Relaxed crystal structures

Li2PbO3 (C2/c), relaxed in HSE06:
{"group": "C2/c", "cell": {"a": 5.423, "b": 9.224, "c": 5.468, "beta": 111.28}, "sites": [["Li", "4e", 0, 0.2413, 0.25], ["Li", "4e", 0, 0.9204, 0.25], ["Pb", "4e", 0, 0.5894, 0.25], ["O", "4c", 0.25, 0.25, 0], ["O", "8f", 0.2392, 0.4214, 0.5135]]}

PbO (Pbcm), relaxed in HSE06:
{"group": "Pbcm", "cell": {"a": 6.405, "b": 5.767, "c": 4.709}, "sites": [["Pb", "4d", 0.2093, 0.9774, 0.25], ["O", "4d", 0.8818, 0.1008, 0.25]]}

Li2PbO2 (P-3m1), relaxed in PBE:
{"group": "P-3m1", "cell": {"a": 3.495, "c": 5.919}, "sites": [["Pb", "1a", 0, 0, 0], ["O", "2d", "1/3", "2/3", 0.2842], ["Li", "2d", "1/3", "2/3", 0.615]]}

PbO (R-3), relaxed in PBE:
{"group": "R-3", "cell": {"a": 13.192, "c": 6.287}, "sites": [["Pb", "18f", 0.3695, 0.8792, 0.9313], ["O", "18f", 0.5408, 0.9252, 0.0941]]}

Li2PbO2 (Fdd2), relaxed in PBE:
{"group": "Fdd2", "cell": {"a": 12.145, "b": 10.949, "c": 4.027}, "sites": [["Pb", "8a", 0, 0, 0], ["O", "16b", 0.1824, 0.1006, 0.8816], ["Li", "16b", 0.0681, 0.2298, 0.7725]]}

Li2PbO2 (Fdd2), relaxed in HSE06:
{"group": "Fdd2", "cell": {"a": 11.464, "b": 10.403, "c": 4.477}, "sites": [["Pb", "8a", 0, 0, 0], ["O", "16b", 0.1896, 0.1051, 0.9092], ["Li", "16b", 0.0708, 0.2401, 0.8118]]}

PbO (I4/mmm), relaxed in HSE06:
{"group": "I4/mmm", "cell": {"a": 3.975, "c": 14.795}, "sites": [["Pb", "4e", 0, 0, 0.1699], ["O", "4d", 0, 0.5, 0.25]]}

PbO (Fm-3m), relaxed in HSE06:
{"group": "Fm-3m", "cell": {"a": 5.208}, "sites": [["Pb", "4a", 0, 0, 0], ["O", "4b", 0.5, 0.5, 0.5]]}

PbO (R3m), relaxed in HSE06:
{"group": "R3m", "cell": {"a": 3.624, "c": 10.25}, "sites": [["Pb", "3a", 0, 0, 0], ["O", "3a", 0, 0, 0.4358]]}
